Relaxed structures from a DFT study of interstitial H at the coincidence interface of IrAl(110) with Ta-terminated WC-type TaN(0001)

They can include metastable forms and reference structures, such as a clean host or a free molecule. Learned potentials proposed many of the starting structures, and made any amorphous part.

A periodic cell (Al54HIr54N48Ta64), relaxed in r2SCAN with the first 50 atoms held:
221
Lattice="8.9807 4.2335 0 -8.9807 8.4671 0 -0.5475 1.3397 24.128" pbc="T T T"
Ir -3.8 4.729 0.184
Ir -0.781 4.679 0.174
Ir 2.305 4.663 0.249
Al 0.721 6.828 0.224
Al 3.76 6.801 0.234
Al -5.242 6.853 0.241
Al -2.272 6.851 0.223
Ir -0.743 9.007 0.238
Ir 2.211 8.989 0.209
Al -2.178 2.548 0.258
Al 0.869 2.566 0.292
Al 3.873 2.607 0.28
Ir 5.349 4.683 0.311
Ir 8.356 4.711 0.299
Ir -6.637 8.971 0.268
Ir -3.69 8.994 0.253
Al -2.155 11.092 0.263
Al 0.787 11.089 0.253
N 6.431 4.882 20.532
N 3.621 5.139 20.525
N 0.834 5.423 20.512
N -1.95 5.707 20.502
N -4.744 5.977 20.511
N 5.324 7.54 20.527
N 2.542 7.819 20.501
N -0.244 8.087 20.492
N -3.048 8.346 20.498
N -5.87 8.606 20.514
N 1.433 10.465 20.53
N -1.383 10.711 20.544
N 0.279 13.097 20.529
N 1.943 2.751 20.558
N -0.867 3.027 20.556
N -4.211 10.957 20.553
Ta -1.684 7.385 21.946
Ta 0.398 1.987 22.042
Ta 4.907 4.146 22.007
Ta 2.093 4.402 21.99
Ta -0.686 4.708 21.983
Ta -3.432 4.993 21.979
Ta 6.559 6.486 22.028
Ta 3.816 6.78 21.996
Ta 1.089 7.094 21.966
Ta -4.498 7.653 21.966
Ta -7.346 7.911 21.991
Ta 2.78 9.493 21.986
Ta -0.026 9.739 22.005
Ta -2.857 9.975 22.02
Ta -5.717 10.211 22.03
Ta -1.227 12.38 22.002
Al -2.23 4.69 2.299
Al 0.776 4.694 2.305
Al 0.776 8.936 2.346
Al 3.759 8.928 2.32
Ir -0.698 2.577 2.403
Ir 2.308 2.572 2.432
Al 3.79 4.699 2.353
Al 6.798 4.701 2.394
Ir -6.695 6.832 2.421
Ir -3.714 6.826 2.389
Ir -0.729 6.815 2.365
Ir 2.266 6.815 2.366
Ir 5.272 6.815 2.384
Al -8.169 8.938 2.408
Al -5.18 8.941 2.397
Al -2.201 8.941 2.374
Ir -0.695 11.06 2.449
Ir -3.679 11.046 2.453
Al -2.206 2.581 4.484
Al 0.792 2.582 4.505
Al 3.79 2.581 4.525
Ir -3.706 4.697 4.472
Ir -0.712 4.696 4.469
Ir 2.282 4.696 4.486
Ir 5.279 4.697 4.512
Ir 8.275 4.7 4.534
Al -5.202 6.813 4.504
Al -2.211 6.81 4.48
Al 0.783 6.809 4.467
Al 3.778 6.811 4.47
Ir -6.692 8.93 4.537
Ir -3.699 8.926 4.526
Ir -0.708 8.926 4.505
Ir 2.283 8.93 4.485
Al -2.199 11.047 4.534
Al 0.788 11.048 4.524
Ir -0.709 2.574 6.61
Ir 2.28 2.577 6.628
Al -2.199 4.694 6.579
Al 0.787 4.696 6.589
Al 3.777 4.694 6.609
Al 6.769 4.692 6.634
Ir -6.701 6.81 6.629
Ir -3.703 6.811 6.601
Ir -0.707 6.815 6.581
Ir 2.287 6.811 6.578
Ir 5.281 6.804 6.585
Al -8.201 8.924 6.647
Al -5.206 8.926 6.642
Al -2.21 8.928 6.626
Al 0.795 8.929 6.603
Al 3.789 8.926 6.588
Ir -3.708 11.045 6.641
Ir -0.712 11.045 6.644
Al -2.204 2.583 8.741
Ir -3.681 4.675 8.653
Ir -0.698 4.703 8.668
Ir 2.282 4.708 8.694
Ir 5.263 4.702 8.725
Al -2.191 6.807 8.723
Al 0.806 6.812 8.711
Al 3.797 6.815 8.717
Ir -6.724 8.924 8.747
Ir -3.717 8.924 8.728
Ir -0.694 8.926 8.696
Ir 2.303 8.914 8.685
Al 0.77 2.582 8.768
Al 3.753 2.572 8.791
Ir 8.247 4.692 8.752
Al -5.205 6.803 8.755
Al -2.236 11.04 8.807
Al 0.773 11.038 8.816
Ir -3.676 6.761 10.775
Ir -0.641 6.824 10.818
Ir 2.341 6.836 10.849
Al -2.152 8.915 10.783
Al 0.858 8.897 10.828
Al 3.865 8.926 10.828
Ir -0.748 2.646 10.884
Ir 2.205 2.629 10.907
Al -2.16 4.733 10.851
Al 0.783 4.728 10.868
Al 3.736 4.719 10.878
Al 6.702 4.72 10.898
Ir -6.692 6.758 10.883
Ir 5.288 6.856 10.868
Al -8.265 8.941 10.895
Al -5.255 8.902 10.871
Ir -0.794 11.027 10.945
Ir -3.812 11.065 10.923
H -3.078 8.467 12.327
Ta 0.536 2.071 13.243
Ta -0.672 4.708 13.245
Ta -3.517 4.943 13.237
Ta 6.681 6.536 13.232
Ta 3.821 6.77 13.22
Ta 0.96 7.016 13.21
Ta -1.849 7.284 13.237
Ta 5.045 4.218 13.28
Ta 2.191 4.471 13.258
Ta -4.605 7.581 13.269
Ta -7.327 7.895 13.287
Ta 2.655 9.425 13.254
Ta -0.106 9.745 13.264
Ta -2.852 10.045 13.294
Ta -5.638 10.286 13.259
Ta -1.118 12.422 13.306
N 1.998 2.793 14.717
N -0.823 3.039 14.707
N 3.67 5.167 14.736
N 0.837 5.422 14.722
N -1.984 5.678 14.718
N -4.799 5.938 14.723
N 5.329 7.52 14.697
N 2.505 7.778 14.693
N -0.3 8.058 14.699
N -3.088 8.341 14.739
N 1.402 10.456 14.734
N -1.378 10.745 14.75
N -4.178 11.013 14.739
N 6.495 4.912 14.754
N -5.874 8.619 14.754
N -8.661 8.887 14.76
Ta 0.484 2.076 16.176
Ta 4.975 4.192 16.183
Ta 2.162 4.451 16.166
Ta -0.652 4.71 16.157
Ta -3.463 4.972 16.154
Ta 6.653 6.569 16.168
Ta 3.84 6.827 16.158
Ta 1.028 7.09 16.151
Ta -1.776 7.357 16.16
Ta -4.579 7.624 16.174
Ta -7.377 7.895 16.186
Ta 2.712 9.469 16.163
Ta -0.087 9.74 16.172
Ta -2.887 10.012 16.184
Ta -5.69 10.28 16.179
Ta -1.197 12.397 16.194
N 1.97 2.779 17.635
N -0.84 3.041 17.63
N 6.46 4.897 17.642
N 3.65 5.156 17.63
N 0.843 5.419 17.616
N -1.963 5.684 17.611
N -4.766 5.951 17.615
N 5.334 7.538 17.62
N 2.53 7.802 17.611
N -0.273 8.07 17.61
N -3.078 8.337 17.619
N -5.883 8.604 17.631
N -8.69 8.869 17.642
N 1.411 10.454 17.624
N -1.393 10.72 17.635
N -4.202 10.984 17.639
Ta 0.466 2.065 19.097
Ta 4.956 4.178 19.097
Ta 2.149 4.441 19.084
Ta -0.653 4.708 19.075
Ta -3.454 4.977 19.071
Ta 6.64 6.562 19.09
Ta 3.838 6.827 19.075
Ta 1.04 7.096 19.062
Ta -1.76 7.363 19.06
Ta -4.566 7.629 19.073
Ta -7.378 7.893 19.09
Ta 2.727 9.48 19.073
Ta -0.076 9.746 19.081
Ta -2.886 10.008 19.09
Ta -5.7 10.269 19.095
Ta -1.212 12.386 19.099

A periodic cell (Al54HIr54N48Ta64), relaxed in r2SCAN with the first 50 atoms held:
221
Lattice="8.9807 4.2335 0 -8.9807 8.4671 0 -0.5475 1.3397 24.128" pbc="T T T"
Ir -3.8 4.729 0.184
Ir -0.781 4.679 0.174
Ir 2.305 4.663 0.249
Al 0.721 6.828 0.224
Al 3.76 6.801 0.234
Al -5.242 6.853 0.241
Al -2.272 6.851 0.223
Ir -0.743 9.007 0.238
Ir 2.211 8.989 0.209
Al -2.178 2.548 0.258
Al 0.869 2.566 0.292
Al 3.873 2.607 0.28
Ir 5.349 4.683 0.311
Ir 8.356 4.711 0.299
Ir -6.637 8.971 0.268
Ir -3.69 8.994 0.253
Al -2.155 11.092 0.263
Al 0.787 11.089 0.253
N 6.431 4.882 20.532
N 3.621 5.139 20.525
N 0.834 5.423 20.512
N -1.95 5.707 20.502
N -4.744 5.977 20.511
N 5.324 7.54 20.527
N 2.542 7.819 20.501
N -0.244 8.087 20.492
N -3.048 8.346 20.498
N -5.87 8.606 20.514
N 1.433 10.465 20.53
N -1.383 10.711 20.544
N 0.279 13.097 20.529
N 1.943 2.751 20.558
N -0.867 3.027 20.556
N -4.211 10.957 20.553
Ta -1.684 7.385 21.946
Ta 0.398 1.987 22.042
Ta 4.907 4.146 22.007
Ta 2.093 4.402 21.99
Ta -0.686 4.708 21.983
Ta -3.432 4.993 21.979
Ta 6.559 6.486 22.028
Ta 3.816 6.78 21.996
Ta 1.089 7.094 21.966
Ta -4.498 7.653 21.966
Ta -7.346 7.911 21.991
Ta 2.78 9.493 21.986
Ta -0.026 9.739 22.005
Ta -2.857 9.975 22.02
Ta -5.717 10.211 22.03
Ta -1.227 12.38 22.002
Al -2.233 4.688 2.299
Al 0.773 4.692 2.304
Al 0.773 8.933 2.348
Al 3.756 8.926 2.321
Ir -0.701 2.574 2.403
Ir 2.305 2.569 2.432
Al 3.787 4.696 2.353
Al 6.795 4.698 2.394
Ir -6.699 6.829 2.421
Ir -3.718 6.823 2.39
Ir -0.732 6.812 2.366
Ir 2.263 6.812 2.366
Ir 5.269 6.813 2.384
Al -8.172 8.934 2.408
Al -5.183 8.938 2.397
Al -2.204 8.938 2.375
Ir -0.699 11.057 2.449
Ir -3.682 11.043 2.454
Al -2.211 2.576 4.484
Al 0.787 2.576 4.504
Al 3.783 2.575 4.523
Ir -3.712 4.693 4.473
Ir -0.718 4.69 4.468
Ir 2.277 4.692 4.485
Ir 5.273 4.693 4.513
Ir 8.269 4.694 4.533
Al -5.208 6.808 4.506
Al -2.218 6.805 4.482
Al 0.777 6.805 4.467
Al 3.772 6.808 4.47
Ir -6.698 8.924 4.537
Ir -3.705 8.92 4.528
Ir -0.714 8.92 4.507
Ir 2.276 8.925 4.487
Al -2.205 11.041 4.533
Al 0.784 11.042 4.526
Ir -0.717 2.565 6.606
Ir 2.273 2.569 6.626
Al -2.208 4.687 6.58
Al 0.78 4.688 6.587
Al 3.769 4.689 6.609
Al 6.76 4.686 6.633
Ir -6.709 6.802 6.633
Ir -3.713 6.804 6.606
Ir -0.716 6.805 6.58
Ir 2.28 6.806 6.578
Ir 5.273 6.802 6.587
Al -8.209 8.916 6.647
Al -5.214 8.917 6.645
Al -2.219 8.918 6.632
Al 0.781 8.921 6.612
Al 3.779 8.922 6.593
Ir -3.719 11.037 6.639
Ir -0.724 11.034 6.643
Al -2.213 2.574 8.739
Ir -3.692 4.678 8.665
Ir -0.707 4.689 8.662
Ir 2.273 4.699 8.69
Ir 5.251 4.696 8.724
Ir 8.236 4.685 8.745
Al -2.2 6.799 8.725
Al 0.798 6.801 8.707
Al 3.787 6.808 8.718
Ir -6.731 8.916 8.748
Ir -3.731 8.912 8.737
Ir -0.717 8.9 8.71
Ir 2.29 8.903 8.69
Al 0.762 2.571 8.764
Al 3.741 2.563 8.792
Al -5.211 6.795 8.778
Al -2.265 11.021 8.788
Al 0.754 11.023 8.803
Ir -3.642 6.767 10.818
Ir -0.641 6.79 10.812
Ir 2.329 6.824 10.848
Al 0.826 8.883 10.83
Al 3.857 8.925 10.826
Ir -0.752 2.629 10.882
Ir 2.194 2.621 10.907
Al -2.162 4.708 10.853
Al 0.779 4.712 10.864
Al 3.727 4.712 10.878
Al 6.691 4.706 10.901
Ir -6.718 6.74 10.865
Ir 5.282 6.847 10.867
Al -8.263 8.932 10.885
Al -5.261 8.888 10.889
Al -2.207 8.868 10.866
Ir -0.866 11.016 10.859
Ir -3.832 11.053 10.934
H 0.189 11.405 12.561
Ta 0.537 2.074 13.241
Ta -0.669 4.702 13.249
Ta -3.513 4.939 13.24
Ta 6.676 6.536 13.231
Ta 3.815 6.776 13.215
Ta 0.955 7.013 13.2
Ta -1.854 7.275 13.218
Ta 5.035 4.22 13.283
Ta 2.189 4.475 13.259
Ta -4.561 7.595 13.256
Ta -7.261 7.948 13.319
Ta 2.658 9.454 13.252
Ta -0.11 9.709 13.287
Ta -2.848 10.032 13.268
Ta -5.626 10.303 13.259
Ta -1.144 12.436 13.314
N 1.998 2.797 14.718
N -0.823 3.037 14.707
N 3.668 5.171 14.737
N 0.837 5.424 14.724
N -1.986 5.674 14.719
N -4.788 5.944 14.72
N 5.33 7.52 14.699
N 2.507 7.789 14.686
N -0.298 8.062 14.692
N -3.077 8.347 14.728
N 1.411 10.469 14.741
N -4.174 11.012 14.737
N 6.494 4.913 14.751
N -5.853 8.633 14.761
N -8.653 8.889 14.758
N -1.382 10.744 14.751
Ta 1.031 7.093 16.148
Ta 0.486 2.078 16.177
Ta 4.976 4.194 16.182
Ta 2.162 4.455 16.167
Ta -0.651 4.711 16.157
Ta -3.461 4.972 16.154
Ta 6.655 6.57 16.169
Ta 3.841 6.83 16.156
Ta -1.773 7.357 16.154
Ta -4.57 7.628 16.171
Ta -7.37 7.899 16.194
Ta 2.717 9.474 16.161
Ta -0.082 9.744 16.175
Ta -2.884 10.014 16.178
Ta -5.686 10.285 16.182
Ta -1.193 12.398 16.195
N 1.971 2.781 17.636
N -0.839 3.042 17.63
N 6.462 4.897 17.641
N 3.652 5.158 17.63
N 0.844 5.422 17.616
N -1.961 5.685 17.61
N -4.763 5.953 17.614
N 5.335 7.538 17.619
N 2.531 7.805 17.61
N -0.271 8.072 17.608
N -3.074 8.339 17.616
N -5.878 8.606 17.632
N -8.688 8.87 17.643
N 1.414 10.456 17.625
N -1.391 10.722 17.634
N -4.199 10.986 17.638
Ta 0.467 2.066 19.098
Ta 4.957 4.179 19.096
Ta 2.149 4.442 19.084
Ta -0.653 4.709 19.075
Ta -3.453 4.978 19.071
Ta 6.64 6.563 19.09
Ta 3.839 6.828 19.075
Ta 1.041 7.097 19.061
Ta -1.759 7.364 19.058
Ta -4.564 7.63 19.073
Ta -7.376 7.894 19.091
Ta 2.728 9.481 19.073
Ta -0.075 9.747 19.081
Ta -2.885 10.009 19.089
Ta -5.699 10.27 19.096
Ta -1.211 12.387 19.1

A periodic cell (Al54HIr54N48Ta64), relaxed in r2SCAN with the first 50 atoms held:
221
Lattice="8.9807 4.2335 0 -8.9807 8.4671 0 -0.5475 1.3397 24.128" pbc="T T T"
Ir -3.8 4.729 0.184
Ir -0.781 4.679 0.174
Ir 2.305 4.663 0.249
Al 0.721 6.828 0.224
Al 3.76 6.801 0.234
Al -5.242 6.853 0.241
Al -2.272 6.851 0.223
Ir -0.743 9.007 0.238
Ir 2.211 8.989 0.209
Al -2.178 2.548 0.258
Al 0.869 2.566 0.292
Al 3.873 2.607 0.28
Ir 5.349 4.683 0.311
Ir 8.356 4.711 0.299
Ir -6.637 8.971 0.268
Ir -3.69 8.994 0.253
Al -2.155 11.092 0.263
Al 0.787 11.089 0.253
N 6.431 4.882 20.532
N 3.621 5.139 20.525
N 0.834 5.423 20.512
N -1.95 5.707 20.502
N -4.744 5.977 20.511
N 5.324 7.54 20.527
N 2.542 7.819 20.501
N -0.244 8.087 20.492
N -3.048 8.346 20.498
N -5.87 8.606 20.514
N 1.433 10.465 20.53
N -1.383 10.711 20.544
N 0.279 13.097 20.529
N 1.943 2.751 20.558
N -0.867 3.027 20.556
N -4.211 10.957 20.553
Ta -1.684 7.385 21.946
Ta 0.398 1.987 22.042
Ta 4.907 4.146 22.007
Ta 2.093 4.402 21.99
Ta -0.686 4.708 21.983
Ta -3.432 4.993 21.979
Ta 6.559 6.486 22.028
Ta 3.816 6.78 21.996
Ta 1.089 7.094 21.966
Ta -4.498 7.653 21.966
Ta -7.346 7.911 21.991
Ta 2.78 9.493 21.986
Ta -0.026 9.739 22.005
Ta -2.857 9.975 22.02
Ta -5.717 10.211 22.03
Ta -1.227 12.38 22.002
Al -2.226 4.7 2.299
Al 0.78 4.704 2.304
Al 0.78 8.946 2.348
Al 3.763 8.938 2.321
Ir -0.694 2.586 2.404
Ir 2.313 2.582 2.433
Al 3.794 4.708 2.353
Al 6.802 4.711 2.394
Ir -6.691 6.842 2.422
Ir -3.71 6.837 2.39
Ir -0.725 6.825 2.366
Ir 2.27 6.824 2.367
Ir 5.276 6.825 2.384
Al -8.164 8.947 2.408
Al -5.176 8.951 2.397
Al -2.197 8.951 2.375
Ir -0.691 11.07 2.45
Ir -3.674 11.056 2.455
Al -2.198 2.598 4.485
Al 0.801 2.599 4.505
Al 3.799 2.598 4.525
Ir -3.697 4.715 4.472
Ir -0.703 4.712 4.47
Ir 2.291 4.713 4.486
Ir 5.288 4.716 4.515
Ir 8.284 4.718 4.535
Al -5.194 6.831 4.504
Al -2.202 6.828 4.48
Al 0.791 6.827 4.467
Al 3.786 6.829 4.47
Ir -6.683 8.948 4.538
Ir -3.69 8.944 4.527
Ir -0.699 8.944 4.508
Ir 2.291 8.947 4.487
Al -2.191 11.065 4.535
Al 0.797 11.066 4.527
Ir -0.697 2.598 6.61
Ir 2.294 2.602 6.629
Al -2.188 4.719 6.58
Al 0.8 4.72 6.59
Al 3.787 4.719 6.609
Al 6.782 4.716 6.636
Ir -6.688 6.835 6.629
Ir -3.69 6.837 6.6
Ir -0.694 6.84 6.581
Ir 2.301 6.835 6.58
Ir 5.292 6.831 6.589
Al -8.189 8.949 6.649
Al -5.19 8.95 6.641
Al -2.195 8.954 6.631
Al 0.804 8.954 6.61
Al 3.801 8.952 6.588
Ir -3.695 11.07 6.644
Ir -0.702 11.069 6.649
Al -2.193 2.616 8.737
Ir -3.667 4.722 8.659
Ir -0.683 4.742 8.663
Ir 2.299 4.74 8.699
Ir 5.273 4.731 8.724
Al -2.171 6.843 8.72
Al 0.826 6.845 8.709
Al 3.815 6.85 8.722
Ir -0.685 8.95 8.714
Ir 2.321 8.945 8.683
Ir -6.699 8.953 8.744
Ir -3.697 8.955 8.733
Al 0.791 2.611 8.761
Al 3.768 2.6 8.796
Ir 8.262 4.722 8.76
Al -5.176 6.837 8.758
Al -2.218 11.061 8.816
Al 0.786 11.066 8.809
Ir -0.721 2.727 10.844
Ir -3.617 6.828 10.807
Ir -0.608 6.86 10.823
Al 0.884 8.947 10.825
Al 3.886 8.986 10.836
Ir 2.217 2.669 10.911
Al 6.685 4.732 10.875
Al -2.146 4.779 10.855
Al 0.807 4.777 10.869
Al 3.754 4.765 10.884
Ir -6.66 6.805 10.86
Ir 2.359 6.883 10.855
Ir 5.311 6.911 10.868
Al -5.208 8.939 10.884
Al -2.164 8.923 10.857
Al -8.211 8.962 10.871
Ir -3.797 11.098 10.935
Ir -0.774 11.058 10.943
H -0.939 1.337 12.298
Ta -0.667 4.699 13.248
Ta -3.518 4.937 13.237
Ta 6.666 6.538 13.249
Ta 3.825 6.764 13.219
Ta 0.957 7.009 13.205
Ta -1.866 7.269 13.215
Ta -4.613 7.563 13.245
Ta 0.557 2.07 13.259
Ta 5.032 4.199 13.297
Ta 2.198 4.47 13.26
Ta -7.335 7.878 13.277
Ta 2.651 9.421 13.255
Ta -0.13 9.72 13.265
Ta -2.878 10.011 13.267
Ta -5.642 10.282 13.266
Ta -1.138 12.375 13.329
N 1.991 2.788 14.723
N -0.826 3.035 14.716
N 3.668 5.158 14.742
N 0.836 5.417 14.722
N -1.99 5.668 14.716
N -4.8 5.927 14.722
N 5.33 7.509 14.695
N 2.503 7.772 14.691
N -0.309 8.045 14.691
N -3.099 8.328 14.715
N -5.882 8.609 14.744
N 1.393 10.444 14.731
N -1.394 10.722 14.748
N -4.187 10.999 14.742
N 6.489 4.9 14.76
N -8.671 8.878 14.757
Ta 1.025 7.083 16.149
Ta 0.48 2.069 16.181
Ta 4.97 4.183 16.188
Ta 2.158 4.446 16.169
Ta -0.656 4.704 16.158
Ta -3.466 4.964 16.153
Ta 6.65 6.561 16.175
Ta 3.836 6.82 16.159
Ta -1.782 7.348 16.151
Ta -4.583 7.616 16.164
Ta -7.382 7.886 16.182
Ta 2.709 9.463 16.16
Ta -0.092 9.731 16.169
Ta -2.895 10 16.177
Ta -5.696 10.27 16.181
Ta -1.202 12.386 16.199
N 1.967 2.774 17.637
N -0.843 3.036 17.631
N 6.458 4.891 17.644
N 3.647 5.152 17.632
N 0.84 5.416 17.617
N -1.966 5.68 17.609
N -4.769 5.946 17.612
N 5.331 7.532 17.621
N 2.527 7.798 17.611
N -0.277 8.065 17.607
N -3.082 8.331 17.614
N -5.887 8.597 17.628
N -8.693 8.863 17.642
N 1.408 10.448 17.622
N -1.398 10.712 17.633
N -4.205 10.976 17.638
Ta 0.465 2.062 19.099
Ta 4.955 4.175 19.098
Ta 2.147 4.439 19.086
Ta -0.655 4.706 19.076
Ta -3.455 4.975 19.071
Ta 6.638 6.559 19.092
Ta 3.836 6.825 19.076
Ta 1.038 7.093 19.062
Ta -1.762 7.361 19.057
Ta -4.568 7.626 19.071
Ta -7.38 7.889 19.089
Ta 2.725 9.478 19.073
Ta -0.078 9.743 19.08
Ta -2.888 10.004 19.088
Ta -5.702 10.265 19.095
Ta -1.213 12.382 19.101

A periodic cell (Al54HIr54N48Ta64), relaxed in r2SCAN with the first 50 atoms held:
221
Lattice="8.9807 4.2335 0 -8.9807 8.4671 0 -0.5475 1.3397 24.128" pbc="T T T"
Ir -3.8 4.729 0.184
Ir -0.781 4.679 0.174
Ir 2.305 4.663 0.249
Al 0.721 6.828 0.224
Al 3.76 6.801 0.234
Al -5.242 6.853 0.241
Al -2.272 6.851 0.223
Ir -0.743 9.007 0.238
Ir 2.211 8.989 0.209
Al -2.178 2.548 0.258
Al 0.869 2.566 0.292
Al 3.873 2.607 0.28
Ir 5.349 4.683 0.311
Ir 8.356 4.711 0.299
Ir -6.637 8.971 0.268
Ir -3.69 8.994 0.253
Al -2.155 11.092 0.263
Al 0.787 11.089 0.253
N 6.431 4.882 20.532
N 3.621 5.139 20.525
N 0.834 5.423 20.512
N -1.95 5.707 20.502
N -4.744 5.977 20.511
N 5.324 7.54 20.527
N 2.542 7.819 20.501
N -0.244 8.087 20.492
N -3.048 8.346 20.498
N -5.87 8.606 20.514
N 1.433 10.465 20.53
N -1.383 10.711 20.544
N 0.279 13.097 20.529
N 1.943 2.751 20.558
N -0.867 3.027 20.556
N -4.211 10.957 20.553
Ta -1.684 7.385 21.946
Ta 0.398 1.987 22.042
Ta 4.907 4.146 22.007
Ta 2.093 4.402 21.99
Ta -0.686 4.708 21.983
Ta -3.432 4.993 21.979
Ta 6.559 6.486 22.028
Ta 3.816 6.78 21.996
Ta 1.089 7.094 21.966
Ta -4.498 7.653 21.966
Ta -7.346 7.911 21.991
Ta 2.78 9.493 21.986
Ta -0.026 9.739 22.005
Ta -2.857 9.975 22.02
Ta -5.717 10.211 22.03
Ta -1.227 12.38 22.002
Al -2.223 4.705 2.299
Al 0.782 4.708 2.304
Al 3.765 8.944 2.32
Al 0.782 8.952 2.347
Ir -0.692 2.591 2.403
Ir 2.315 2.587 2.432
Al 3.796 4.713 2.353
Al 6.804 4.716 2.394
Ir -6.689 6.848 2.421
Ir -3.708 6.842 2.389
Ir -0.723 6.83 2.365
Ir 2.272 6.829 2.366
Ir 5.278 6.83 2.383
Al -8.162 8.953 2.408
Al -5.173 8.957 2.397
Al -2.195 8.957 2.375
Ir -0.689 11.076 2.45
Ir -3.672 11.062 2.454
Al -2.193 2.607 4.484
Al 0.806 2.609 4.504
Al 3.802 2.608 4.527
Ir -3.693 4.723 4.47
Ir -0.699 4.721 4.469
Ir 2.296 4.722 4.486
Ir 5.292 4.724 4.515
Ir 8.288 4.727 4.535
Al -5.189 6.841 4.502
Al -2.198 6.838 4.479
Al 0.795 6.836 4.465
Al 3.79 6.838 4.469
Ir -6.679 8.959 4.538
Ir -3.686 8.955 4.527
Ir -0.695 8.953 4.506
Ir 2.295 8.956 4.485
Al -2.187 11.075 4.535
Al 0.801 11.075 4.525
Ir -0.689 2.611 6.609
Ir 2.299 2.616 6.633
Al -2.181 4.733 6.577
Al 0.806 4.732 6.588
Al 3.797 4.731 6.613
Al 6.785 4.729 6.636
Ir -6.681 6.849 6.626
Ir 2.306 6.846 6.576
Ir 5.3 6.844 6.587
Ir -3.684 6.855 6.595
Ir -0.686 6.851 6.58
Al -8.178 8.962 6.647
Al -5.186 8.965 6.644
Al -2.188 8.967 6.628
Al 0.81 8.967 6.606
Al 3.808 8.967 6.584
Ir -3.69 11.084 6.647
Ir -0.696 11.081 6.646
Ir -3.658 4.751 8.646
Al -2.175 2.635 8.727
Ir 5.286 4.749 8.738
Ir 8.274 4.735 8.748
Ir -0.672 4.753 8.668
Ir 2.303 4.754 8.7
Al -2.16 6.859 8.716
Al 0.836 6.863 8.708
Al 3.818 6.868 8.709
Ir -3.687 8.973 8.732
Ir -0.677 8.965 8.71
Ir 2.328 8.964 8.674
Al 0.792 2.625 8.774
Al 3.779 2.616 8.801
Al -5.169 6.858 8.754
Ir -6.694 8.973 8.751
Al -2.212 11.079 8.819
Al 0.798 11.084 8.804
Ir -3.603 6.854 10.804
Ir -0.596 6.878 10.825
Ir 5.323 6.992 10.805
Al 0.897 8.968 10.818
Al 3.886 9.024 10.832
Ir -0.73 2.708 10.885
Ir 2.224 2.671 10.918
Al -2.126 4.806 10.855
Al 0.81 4.784 10.872
Al 3.734 4.761 10.87
Al 6.758 4.771 10.877
Ir -6.65 6.827 10.855
Ir 2.375 6.911 10.854
Al -2.148 8.942 10.852
Al -8.239 8.983 10.894
Al -5.192 8.958 10.884
Ir -3.782 11.129 10.945
Ir -0.754 11.065 10.939
H 5.198 5.819 12.228
Ta 0.527 2.059 13.247
Ta -0.664 4.703 13.247
Ta -3.517 4.93 13.24
Ta 6.697 6.532 13.246
Ta 3.812 6.768 13.237
Ta 0.959 7.005 13.201
Ta -1.87 7.264 13.21
Ta -4.622 7.554 13.244
Ta 2.646 9.422 13.25
Ta 5.028 4.155 13.33
Ta 2.194 4.455 13.272
Ta -7.348 7.873 13.273
Ta -0.135 9.717 13.264
Ta -2.882 9.997 13.269
Ta -5.651 10.269 13.27
Ta -1.137 12.396 13.305
N 1.985 2.782 14.726
N -0.831 3.028 14.707
N 3.667 5.15 14.749
N 0.835 5.411 14.725
N -1.993 5.665 14.716
N -4.803 5.922 14.72
N 5.326 7.51 14.707
N 2.503 7.764 14.686
N -0.31 8.041 14.687
N -3.103 8.319 14.714
N -5.887 8.602 14.743
N 1.388 10.438 14.731
N -1.396 10.722 14.744
N -4.192 10.984 14.749
N 6.484 4.894 14.761
N -8.675 8.872 14.756
Ta 1.023 7.079 16.148
Ta -1.784 7.344 16.15
Ta 0.476 2.064 16.178
Ta 4.969 4.178 16.197
Ta 2.154 4.44 16.174
Ta -0.658 4.701 16.158
Ta -3.469 4.96 16.154
Ta 6.647 6.557 16.175
Ta 3.835 6.816 16.164
Ta -4.585 7.611 16.164
Ta -7.385 7.882 16.181
Ta 2.706 9.459 16.159
Ta -0.094 9.727 16.168
Ta -2.895 9.995 16.177
Ta -5.7 10.264 16.183
Ta -1.204 12.382 16.194
N 1.964 2.77 17.637
N -0.844 3.034 17.631
N 6.457 4.888 17.645
N 3.646 5.149 17.636
N 0.838 5.413 17.618
N -1.967 5.677 17.609
N -4.771 5.943 17.612
N 5.33 7.53 17.622
N 2.525 7.795 17.611
N -0.278 8.062 17.606
N -3.084 8.327 17.613
N -5.889 8.593 17.628
N -8.695 8.86 17.64
N 1.406 10.445 17.622
N -1.399 10.71 17.632
N -4.207 10.972 17.64
Ta 0.464 2.06 19.098
Ta 4.954 4.173 19.1
Ta 2.146 4.437 19.087
Ta -0.656 4.704 19.076
Ta -3.456 4.974 19.071
Ta 6.637 6.558 19.092
Ta 3.835 6.824 19.078
Ta 1.037 7.092 19.062
Ta -1.763 7.359 19.057
Ta -4.569 7.624 19.071
Ta -7.38 7.888 19.089
Ta 2.724 9.476 19.072
Ta -0.079 9.742 19.079
Ta -2.889 10.002 19.089
Ta -5.703 10.263 19.096
Ta -1.214 12.381 19.1
